Relaxed crystal structures

Hf3Co4Zn (R-3m), relaxed in r2SCAN:
{"group": "R-3m", "cell": {"a": 4.349, "c": 21.427}, "sites": [["Hf", "3a", 0, 0, 0], ["Hf", "6c", 0, 0, 0.2432], ["Co", "6c", 0, 0, 0.1225], ["Co", "6c", 0, 0, 0.3739], ["Zn", "3b", 0, 0, 0.5]]}

Ti3MnFe2Co2 (R-3m), relaxed in r2SCAN:
{"group": "R-3m", "cell": {"a": 4.144, "c": 20.468}, "sites": [["Ti", "3a", 0, 0, 0], ["Ti", "6c", 0, 0, 0.248], ["Mn", "3b", 0, 0, 0.5], ["Co", "6c", 0, 0, 0.1245], ["Fe", "6c", 0, 0, 0.375]]}
